Relaxed structures: P63/mmc V2AlC(0001) on I-42d CuGaS2(103)

14 cells of V2AlC(0001) on 2 of CuGaS2(103), with [01-10] along [3-1-1]; the film is strained by +2.5% and −1.9% in the plane and −0.1% along its normal. The learned potential PET-MAD placed the film on the substrate, for up to three pairs of terminations. DFT then relaxed up to 6 Å on each side of the interface, with the rest of the substrate held and the rest of the film rigid, and the same atoms of each slab alone.

The interface (28 Al, 28 C, 32 Cu, 32 Ga, 64 S and 56 V atoms), relaxed in r2SCAN+rVV10:
240
Lattice="2.6528 9.5236 0 -10.611 0 0 0 0 50.4" pbc="T T F"
S -6.935 8.848 7.629
S -1.63 8.848 7.629
S -6.723 5.256 8.247
S -1.418 5.256 8.247
Cu -8.079 0.661 8.256
Cu -2.773 0.661 8.256
Cu -5.733 7.234 8.649
Cu -0.427 7.234 8.649
Ga -5.716 3.707 9.333
Ga -0.41 3.707 9.333
S -6.577 1.616 9.415
S -1.271 1.616 9.415
Ga -7.889 9.225 9.605
Ga -2.584 9.225 9.605
S -3.973 7.414 10.037
S 1.332 7.414 10.037
Cu -7.764 5.596 10.242
Cu -2.459 5.596 10.242
S -9.286 3.845 10.773
S -3.98 3.845 10.773
Cu -8.031 1.969 11.174
Cu -2.725 1.969 11.174
S -9.305 0.111 11.522
S -4 0.111 11.522
Ga -5.286 7.828 11.859
Ga 0.02 7.828 11.859
S -6.65 6.007 12.221
S -1.345 6.007 12.221
Ga -5.303 4.203 12.626
Ga 0.003 4.203 12.626
S -6.632 2.358 12.969
S -1.326 2.358 12.969
Cu -5.306 0.533 13.335
Cu 0 0.533 13.335
S -3.977 8.23 13.699
S 1.329 8.23 13.699
Cu -7.958 6.403 14.063
Cu -2.653 6.403 14.063
S -9.285 4.579 14.429
S -3.979 4.579 14.429
Ga -7.958 2.75 14.792
Ga -2.653 2.75 14.792
S -9.287 0.923 15.156
S -3.982 0.923 15.156
Ga -5.306 8.62 15.52
Ga 0 8.62 15.52
S -6.632 6.791 15.883
S -1.326 6.791 15.883
Cu -5.305 4.967 16.249
Cu 0 4.967 16.249
S -6.629 3.14 16.613
S -1.324 3.14 16.613
Cu -5.306 1.313 16.977
Cu 0 1.313 16.977
S -3.979 9.012 17.343
S 1.326 9.012 17.343
Ga -7.958 7.183 17.706
Ga -2.653 7.183 17.706
S -3.982 5.357 18.07
S 1.324 5.357 18.07
Ga -7.958 3.53 18.435
Ga -2.653 3.53 18.435
S -9.285 1.701 18.798
S -3.979 1.701 18.798
Cu -5.306 9.4 19.163
Cu 0 9.4 19.163
S -6.629 7.573 19.527
S -1.324 7.573 19.527
Cu -5.306 5.747 19.892
Cu 0 5.747 19.892
S -6.632 3.922 20.257
S -1.326 3.922 20.257
Ga -5.306 2.093 20.62
Ga 0 2.093 20.62
S -6.634 0.267 20.985
S -1.329 0.267 20.985
Ga -7.958 7.963 21.349
Ga -2.653 7.963 21.349
S -3.979 6.135 21.712
S 1.326 6.135 21.712
Cu -7.958 4.31 22.077
Cu -2.653 4.31 22.077
S -9.282 2.483 22.442
S -3.977 2.483 22.442
Cu -7.958 0.657 22.806
Cu -2.653 0.657 22.806
S -6.632 8.356 23.172
S -1.326 8.356 23.172
Ga -5.306 6.527 23.534
Ga 0 6.527 23.534
S -6.634 4.7 23.899
S -1.329 4.7 23.899
Ga -5.306 2.873 24.263
Ga 0 2.873 24.263
S -6.632 1.045 24.626
S -1.326 1.045 24.626
Cu -8.009 8.707 24.947
Cu -2.619 8.756 25.021
S -3.971 6.932 25.375
S 1.281 6.922 25.407
Cu -7.962 5.137 25.69
Cu -2.602 5.135 25.754
S -9.234 3.287 26.065
S -3.956 3.315 26.087
Ga -8.055 1.368 26.36
Ga -2.711 1.415 26.411
S -6.681 9.061 26.76
S -1.344 9.14 26.854
Ga -5.28 7.277 27.227
Ga -0.009 7.361 27.297
S -6.722 5.537 27.564
S -1.314 5.508 27.6
Cu -5.389 3.716 27.794
Cu 0.141 3.79 27.903
S -6.485 1.676 27.95
S -1.197 1.891 28.045
Cu 2.488 9.478 28.522
S -3.972 7.517 29.117
S 1.311 7.616 29.248
Cu -5.803 0.068 29.63
Ga -2.311 5.959 29.676
Ga -7.414 6.167 29.682
Ga -7.35 2.026 29.936
Ga -1.961 2.925 29.899
S 1.005 4.003 30.045
S -3.42 0.372 30.12
S -5.016 3.914 30.065
S -6.562 9.339 30.18
V 0.704 8.467 31.648
V -3.382 4.309 31.723
V 1.543 5.639 31.746
V -4.122 7.083 31.741
V -7.557 0.277 31.841
V -5.452 2.319 31.788
V -6.21 5.033 31.772
V -6.94 7.755 31.844
V 0.211 0.959 31.867
V -2.59 1.564 31.93
V -8.374 3.045 31.883
V -0.468 3.65 31.854
V -1.309 6.378 31.901
V -2.023 9.105 31.866
C -4.578 5.49 32.847
C 0.352 6.848 32.833
C -5.902 0.717 32.941
C -8.762 1.403 32.941
C -3.836 2.755 32.91
C -6.665 3.439 32.897
C -1.748 4.785 32.907
C -7.442 6.145 32.907
C -2.524 7.493 32.914
C -5.331 8.184 32.909
C 2.408 8.879 32.864
C -3.068 0.006 33.011
C -0.985 2.087 33.003
C 1.086 4.152 33.023
V -7.104 1.854 34.039
V -2.211 3.227 34.045
V -5.032 3.909 34.032
V -2.986 5.904 34.027
V -5.801 6.592 34.022
V 1.946 7.293 33.98
V -3.72 8.632 34.03
V -1.42 0.453 34.062
V -4.296 1.184 34.074
V 0.645 2.519 34.09
V -7.857 4.584 34.051
V -0.115 5.284 34.059
V -0.856 7.947 34.051
V -6.549 9.313 34.059
Al -7.594 0.25 36.197
Al 0.175 0.931 36.197
Al -2.667 1.611 36.197
Al -5.509 2.291 36.197
Al -8.352 2.971 36.197
Al -0.583 3.652 36.197
Al -3.425 4.332 36.197
Al -6.267 5.012 36.197
Al 1.501 5.692 36.197
Al -1.341 6.373 36.197
Al -4.183 7.053 36.197
Al -7.025 7.733 36.197
Al 0.743 8.414 36.197
Al -2.099 9.094 36.197
V -1.45 0.479 38.344
V -4.292 1.16 38.344
V -7.134 1.84 38.344
V 0.635 2.52 38.344
V -2.208 3.2 38.344
V -5.05 3.881 38.344
V -7.892 4.561 38.344
V -0.123 5.241 38.344
V -2.966 5.921 38.344
V -5.808 6.602 38.344
V 1.961 7.282 38.344
V -0.881 7.962 38.344
V -3.723 8.643 38.344
V -6.566 9.323 38.344
C -3.089 0.026 39.473
C -5.931 0.707 39.473
C -8.773 1.387 39.473
C -1.004 2.067 39.473
C -3.846 2.748 39.473
C -6.689 3.428 39.473
C 1.08 4.108 39.473
C -1.762 4.788 39.473
C -4.604 5.468 39.473
C -7.447 6.149 39.473
C 0.322 6.829 39.473
C -2.52 7.509 39.473
C -5.362 8.19 39.473
C 2.406 8.87 39.473
V -7.57 0.256 40.593
V 0.199 0.936 40.593
V -2.643 1.617 40.593
V -5.486 2.297 40.593
V -8.328 2.977 40.593
V -0.559 3.657 40.593
V -3.401 4.338 40.593
V -6.244 5.018 40.593
V 1.525 5.698 40.593
V -1.317 6.378 40.593
V -4.159 7.058 40.593
V -7.002 7.739 40.593
V 0.767 8.419 40.593
V -2.075 9.099 40.593
Al -1.435 0.484 42.795
Al -4.277 1.165 42.795
Al -7.119 1.845 42.795
Al 0.649 2.525 42.795
Al -2.193 3.205 42.795
Al -5.035 3.886 42.795
Al -7.877 4.566 42.795
Al -0.108 5.246 42.795
Al -2.951 5.927 42.795
Al -5.793 6.607 42.795
Al 1.976 7.287 42.795
Al -0.866 7.967 42.795
Al -3.709 8.648 42.795
Al -6.551 9.328 42.795

The strained slab of P63/mmc V2AlC(0001) alone (28 Al, 28 C and 56 V atoms), relaxed in r2SCAN+rVV10:
112
Lattice="2.6528 9.5236 0 -10.611 0 0 0 0 24" pbc="T T F"
V -7.526 0.294 6.519
V 0.243 0.974 6.519
V -2.6 1.654 6.519
V -5.442 2.334 6.519
V -8.284 3.015 6.519
V -0.515 3.695 6.519
V -3.358 4.375 6.519
V -6.2 5.056 6.519
V 1.569 5.736 6.519
V -1.273 6.416 6.519
V -4.115 7.096 6.519
V -6.958 7.776 6.519
V 0.811 8.457 6.519
V -2.031 9.137 6.519
C -3.056 0.064 7.557
C -5.898 0.744 7.557
C -8.741 1.424 7.557
C -0.972 2.104 7.557
C -3.814 2.785 7.557
C -6.656 3.465 7.557
C 1.112 4.145 7.557
C -1.73 4.825 7.557
C -4.572 5.506 7.557
C -7.414 6.186 7.557
C 0.354 6.866 7.557
C -2.488 7.546 7.557
C -5.33 8.227 7.557
C 2.439 8.907 7.557
V -1.424 0.516 8.709
V -4.266 1.196 8.709
V -7.108 1.876 8.709
V 0.661 2.556 8.709
V -2.182 3.237 8.709
V -5.024 3.917 8.709
V -7.866 4.597 8.709
V -0.097 5.277 8.709
V -2.939 5.958 8.709
V -5.782 6.638 8.709
V 1.987 7.318 8.709
V -0.855 7.998 8.709
V -3.697 8.679 8.709
V -6.54 9.359 8.709
Al -7.573 0.281 10.872
Al 0.196 0.961 10.872
Al -2.646 1.641 10.872
Al -5.489 2.322 10.872
Al -8.331 3.002 10.872
Al -0.562 3.682 10.872
Al -3.404 4.363 10.872
Al -6.247 5.043 10.872
Al 1.522 5.723 10.872
Al -1.32 6.403 10.872
Al -4.162 7.084 10.872
Al -7.004 7.764 10.872
Al 0.764 8.444 10.872
Al -2.078 9.124 10.872
V -1.429 0.51 13.019
V -4.271 1.19 13.019
V -7.113 1.871 13.019
V 0.656 2.551 13.019
V -2.187 3.231 13.019
V -5.029 3.911 13.019
V -7.871 4.592 13.019
V -0.102 5.272 13.019
V -2.945 5.952 13.019
V -5.787 6.632 13.019
V 1.982 7.313 13.019
V -0.86 7.993 13.019
V -3.703 8.673 13.019
V -6.545 9.353 13.019
C -3.068 0.057 14.148
C -5.91 0.737 14.148
C -8.752 1.418 14.148
C -0.983 2.098 14.148
C -3.826 2.778 14.148
C -6.668 3.458 14.148
C 1.101 4.139 14.148
C -1.741 4.819 14.148
C -4.584 5.499 14.148
C -7.426 6.179 14.148
C 0.343 6.86 14.148
C -2.499 7.54 14.148
C -5.341 8.22 14.148
C 2.427 8.9 14.148
V -7.549 0.286 15.267
V 0.22 0.967 15.267
V -2.623 1.647 15.267
V -5.465 2.327 15.267
V -8.307 3.008 15.267
V -0.538 3.688 15.267
V -3.38 4.368 15.267
V -6.223 5.048 15.267
V 1.546 5.729 15.267
V -1.296 6.409 15.267
V -4.138 7.089 15.267
V -6.981 7.769 15.267
V 0.788 8.45 15.267
V -2.054 9.13 15.267
Al -1.414 0.515 17.47
Al -4.256 1.195 17.47
Al -7.098 1.876 17.47
Al 0.67 2.556 17.47
Al -2.172 3.236 17.47
Al -5.014 3.916 17.47
Al -7.856 4.597 17.47
Al -0.088 5.277 17.47
Al -2.93 5.957 17.47
Al -5.772 6.637 17.47
Al 1.997 7.318 17.47
Al -0.846 7.998 17.47
Al -3.688 8.678 17.47
Al -6.53 9.358 17.47

The interface (28 Al, 28 C, 32 Cu, 32 Ga, 64 S and 56 V atoms), relaxed in r2SCAN+rVV10:
240
Lattice="2.6528 9.5236 0 -10.611 0 0 0 0 50.4" pbc="T T F"
S -6.769 0.803 7.534
S -1.463 0.803 7.534
S -3.984 6.67 8.354
S 1.322 6.67 8.354
Ga -3.12 8.774 8.549
Ga 2.185 8.774 8.549
S -9.267 3.039 9.26
S -3.961 3.039 9.26
Cu -7.781 1.152 9.501
Cu -2.476 1.152 9.501
Ga -8.309 5.022 9.456
Ga -3.004 5.022 9.456
S -6.655 8.917 9.986
S -1.349 8.917 9.986
Cu -5.209 7.101 10.26
Cu 0.097 7.101 10.26
S -6.535 5.278 10.779
S -1.229 5.278 10.779
Ga -5.304 3.321 11.059
Ga 0.002 3.321 11.059
S -6.664 1.549 11.467
S -1.358 1.549 11.467
Ga -7.932 9.28 11.838
Ga -2.627 9.28 11.838
S -3.982 7.458 12.18
S 1.323 7.458 12.18
Cu -7.978 5.607 12.533
Cu -2.672 5.607 12.533
S -9.297 3.783 12.916
S -3.991 3.783 12.916
Cu -7.958 1.97 13.291
Cu -2.653 1.97 13.291
S -9.285 0.145 13.657
S -3.979 0.145 13.657
Ga -5.306 7.84 14.02
Ga 0 7.84 14.02
S -6.634 6.013 14.384
S -1.329 6.013 14.384
Ga -5.306 4.187 14.748
Ga 0 4.187 14.748
S -6.632 2.358 15.111
S -1.326 2.358 15.111
Cu -5.306 0.533 15.477
Cu 0 0.533 15.477
S -3.977 8.23 15.841
S 1.329 8.23 15.841
Cu -7.958 6.403 16.205
Cu -2.653 6.403 16.205
S -9.285 4.579 16.571
S -3.979 4.579 16.571
Ga -7.958 2.75 16.934
Ga -2.653 2.75 16.934
S -9.287 0.923 17.298
S -3.982 0.923 17.298
Ga -5.306 8.62 17.663
Ga 0 8.62 17.663
S -6.632 6.791 18.025
S -1.326 6.791 18.025
Cu -5.305 4.967 18.391
Cu 0 4.967 18.391
S -6.629 3.14 18.755
S -1.324 3.14 18.755
Cu -5.306 1.313 19.12
Cu 0 1.313 19.12
S -3.979 9.012 19.485
S 1.326 9.012 19.485
Ga -7.958 7.183 19.848
Ga -2.653 7.183 19.848
S -3.982 5.357 20.212
S 1.324 5.357 20.212
Ga -7.958 3.53 20.577
Ga -2.653 3.53 20.577
S -9.285 1.701 20.94
S -3.979 1.701 20.94
Cu -5.306 9.4 21.305
Cu 0 9.4 21.305
S -6.629 7.573 21.67
S -1.324 7.573 21.67
Cu -5.306 5.747 22.034
Cu 0 5.747 22.034
S -6.632 3.922 22.399
S -1.326 3.922 22.399
Ga -5.306 2.093 22.762
Ga 0 2.093 22.762
S -6.634 0.267 23.127
S -1.329 0.267 23.127
Ga -7.958 7.963 23.491
Ga -2.653 7.963 23.491
S -3.979 6.135 23.854
S 1.326 6.135 23.854
Cu -7.958 4.31 24.22
Cu -2.653 4.31 24.22
S -9.282 2.483 24.584
S -3.977 2.483 24.584
Cu -7.958 0.657 24.948
Cu -2.653 0.657 24.948
S -6.626 8.337 25.335
S -1.337 8.354 25.342
Ga -5.234 6.539 25.75
Ga 0.012 6.536 25.712
S -1.342 4.714 26.066
S -6.652 4.752 26.094
Ga -0.074 2.851 26.317
Ga -5.332 2.916 26.368
S -6.56 1.018 26.691
S -1.286 0.967 26.695
Cu -7.958 8.63 27.23
Cu -2.629 8.719 27.257
S -3.885 6.854 27.575
S 1.224 6.903 27.617
Cu -7.959 5.158 27.922
S -9.229 3.217 28.009
S -3.901 3.321 28.11
Cu -2.446 5.138 28.053
Ga -2.696 1.448 28.416
Ga -7.959 1.371 28.451
S -6.317 8.876 28.79
S -1.277 9.199 29.041
Ga -4.766 7.158 29.791
Ga 0.376 7.536 29.774
Cu 2.467 8.862 29.932
Cu 0.491 3.21 30.002
Cu -4.448 4.47 29.974
Cu -3.277 9.168 29.993
S -1.459 5.339 30.131
S -1.184 1.408 30.202
S -6.694 2.306 30.185
S -7.534 5.391 30.158
V -7.962 3.709 31.814
V -5.882 5.747 31.847
V -4.332 0.276 31.945
V -5.109 2.984 31.949
V -2.997 5.063 31.936
V -8.716 6.441 31.877
V -0.96 6.992 31.918
V -7.21 0.96 31.978
V -10.089 1.649 31.979
V -2.311 2.329 32.008
V -0.253 4.432 31.991
V -3.825 7.805 32.012
V -6.601 8.523 31.954
V 1.122 9.161 31.963
C -5.572 1.402 33.034
C -8.431 2.11 33.015
C -6.341 4.145 32.972
C -9.181 4.848 32.985
C -4.257 6.183 33.025
C -7.09 6.886 32.979
C 0.667 7.547 33.029
C -2.154 8.216 33
C -10.516 0.052 33.069
C -2.744 0.753 33.071
C -0.668 2.798 33.054
C -3.513 3.486 33.059
C -1.417 5.514 33.139
C -5.017 8.898 33.096
V -6.809 2.576 34.141
V -9.604 3.258 34.136
V -4.737 4.609 34.139
V -7.549 5.274 34.115
V -8.302 7.983 34.148
V -0.547 8.668 34.149
V -8.876 0.521 34.178
V -1.109 1.196 34.198
V -3.96 1.889 34.173
V -1.882 3.912 34.2
V 0.249 5.971 34.178
V -2.632 6.65 34.176
V -5.472 7.291 34.162
V -3.371 9.366 34.174
Al -4.42 0.283 36.318
Al -7.263 0.963 36.318
Al -10.105 1.643 36.318
Al -2.336 2.324 36.318
Al -5.179 3.004 36.318
Al -8.021 3.684 36.318
Al -0.252 4.365 36.318
Al -3.094 5.045 36.318
Al -5.936 5.725 36.318
Al -8.779 6.405 36.318
Al -1.01 7.086 36.318
Al -3.852 7.766 36.318
Al -6.694 8.446 36.318
Al 1.075 9.126 36.318
V -8.887 0.512 38.464
V -1.119 1.192 38.464
V -3.961 1.873 38.464
V -6.803 2.553 38.464
V -9.645 3.233 38.464
V -1.877 3.913 38.464
V -4.719 4.594 38.464
V -7.561 5.274 38.464
V 0.208 5.954 38.464
V -2.635 6.634 38.464
V -5.477 7.315 38.464
V -8.319 7.995 38.464
V -0.55 8.675 38.464
V -3.392 9.355 38.464
C -10.526 0.059 39.593
C -2.758 0.739 39.593
C -5.6 1.42 39.593
C -8.442 2.1 39.593
C -0.673 2.78 39.593
C -3.516 3.46 39.593
C -6.358 4.141 39.593
C -9.2 4.821 39.593
C -1.431 5.501 39.593
C -4.274 6.181 39.593
C -7.116 6.862 39.593
C 0.653 7.542 39.593
C -2.189 8.222 39.593
C -5.031 8.902 39.593
V -4.397 0.289 40.713
V -7.239 0.969 40.713
V -10.081 1.649 40.713
V -2.312 2.329 40.713
V -5.155 3.01 40.713
V -7.997 3.69 40.713
V -0.228 4.37 40.713
V -3.07 5.05 40.713
V -5.913 5.731 40.713
V -8.755 6.411 40.713
V -0.986 7.091 40.713
V -3.828 7.771 40.713
V -6.67 8.452 40.713
V 1.098 9.132 40.713
Al -8.873 0.517 42.915
Al -1.104 1.197 42.915
Al -3.946 1.878 42.915
Al -6.788 2.558 42.915
Al -9.631 3.238 42.915
Al -1.862 3.918 42.915
Al -4.704 4.599 42.915
Al -7.546 5.279 42.915
Al 0.223 5.959 42.915
Al -2.62 6.639 42.915
Al -5.462 7.32 42.915
Al -8.304 8 42.915
Al -0.535 8.68 42.915
Al -3.378 9.361 42.915
